Relaxed surfaces of TeSnSbBi (R3m)

Miller indices refer to the conventional cell with roughly a = 4.4 Å, c = 23.0 Å. A slab's termination, or an adsorbate's site, needn't be the most stable one. Unless it was free, the lattice is the bulk crystal's, which may come from another functional.

A (10-14) slab (5 Bi, 5 Sb, 5 Sn and 5 Te atoms), relaxed in r2SCAN+rVV10 with the first 4 atoms held:
20
Lattice="4.4123 0 0 0 9.2626 0 0 0 27.532" pbc="T T F"
Te 0 4.215 13.612
Sb 0 8.672 13.728
Sn 2.206 6.234 13.808
Bi 2.206 1.433 13.92
Sb 0 4.235 7.38
Te 0 9.014 7.477
Sn 2.206 1.714 7.622
Bi 2.206 6.182 7.667
Sn 0 4.045 10.348
Te 2.206 2.032 10.565
Bi 0 8.513 10.587
Sb 2.206 6.493 10.688
Sn 0 8.538 16.94
Sb 2.206 1.714 16.975
Bi 0 3.724 16.989
Te 2.206 6.49 16.97
Sn 2.206 1.452 19.948
Bi 2.206 5.978 19.949
Sb 0 4.012 20.016
Te 0 8.784 20.014

A (0001) slab (2 Bi, 2 Sb, 2 Sn and 2 Te atoms), relaxed in r2SCAN+rVV10 with the first 4 atoms held:
8
Lattice="4.4123 0 0 -2.2061 3.8212 0 0 0 27.4385" pbc="T T F"
Sb 2.206 1.274 10.888
Bi 0 0 12.473
Te 0 2.547 14.966
Sn 2.206 1.274 16.544
Te 0 0 7.218
Sn 0 2.547 8.743
Sb 0 0 18.661
Bi 0 2.547 20.211

A (1 0 -1 10) slab (7 Bi, 7 Sb, 7 Sn and 7 Te atoms), relaxed in r2SCAN+rVV10 with the first 12 atoms held:
28
Lattice="4.4123 0 0 0 14.9021 0 0 0 28.8588" pbc="T T F"
Te 0 0.007 11.711
Sb 2.206 7.35 11.89
Sn 0 5.181 13.007
Bi 2.206 12.527 13.181
Te 2.206 3.273 13.695
Sb 0 10.616 13.874
Sn 2.206 8.447 14.99
Bi 0 0.891 15.164
Te 0 6.539 15.678
Sb 2.206 13.882 15.857
Sn 0 11.713 16.974
Bi 2.206 4.157 17.148
Bi 0 2.754 7.415
Sb 2.206 0.851 7.921
Sn 0 13.452 9.15
Bi 2.206 5.991 9.255
Te 2.206 11.634 9.797
Sb 0 4.158 10.073
Sn 2.206 1.789 10.794
Bi 0 9.273 11.193
Te 2.206 9.837 17.606
Sb 0 2.256 17.852
Bi 0 7.297 18.699
Sn 2.206 14.768 18.948
Te 0 12.933 19.646
Sb 2.206 5.614 19.733
Sn 0 3.039 20.738
Te 2.206 1.294 21.545

A (31-45) slab (11 Bi, 11 Sb, 11 Sn and 11 Te atoms), relaxed in r2SCAN+rVV10 with the first 16 atoms held:
44
Lattice="8.1442 0 0 3.5857 15.4994 0 0 0 25.5994" pbc="T T F"
Te 1.209 4.117 10.8
Sn 2.309 1.35 11.137
Sb 7.472 13.972 11.363
Bi 8.579 11.204 11.699
Te 2.404 8.236 11.833
Sn 3.505 5.47 12.17
Sb 5.082 2.593 12.396
Bi 9.774 15.324 12.732
Te 3.599 12.356 12.866
Sn 4.7 9.589 13.203
Sb 6.277 6.712 13.429
Bi 7.384 3.944 13.765
Te 1.209 0.976 13.899
Sn 5.895 13.709 14.237
Sb 7.472 10.832 14.462
Bi 8.579 8.064 14.798
Sb 6.234 13.156 7.294
Bi 7.53 10.608 7.748
Te 9.173 7.31 7.857
Sn 2.375 4.784 8.195
Sb 3.612 1.628 8.444
Bi 8.486 14.527 8.618
Te 10.267 11.409 8.8
Sn 3.302 8.697 9.058
Sb 4.91 5.744 9.468
Bi 5.972 2.977 9.593
Sn 4.705 12.944 9.795
Te 8.077 0.037 9.912
Sb 6.266 9.868 10.361
Bi 7.399 7.125 10.498
Te 2.4 5.063 15.187
Sn 3.56 2.355 15.409
Bi 10.035 12.16 15.454
Sb 8.859 14.877 15.585
Te 3.798 9.159 16.077
Sn 5.347 6.635 16.277
Bi 7.83 0.84 16.55
Sb 6.417 3.462 16.546
Te 4.857 13.232 17.046
Sn 6.091 10.568 17.119
Bi 8.803 4.932 17.587
Sb 7.789 7.7 17.622
Te 2.534 1.708 18.084
Sn 7.232 14.593 18.138
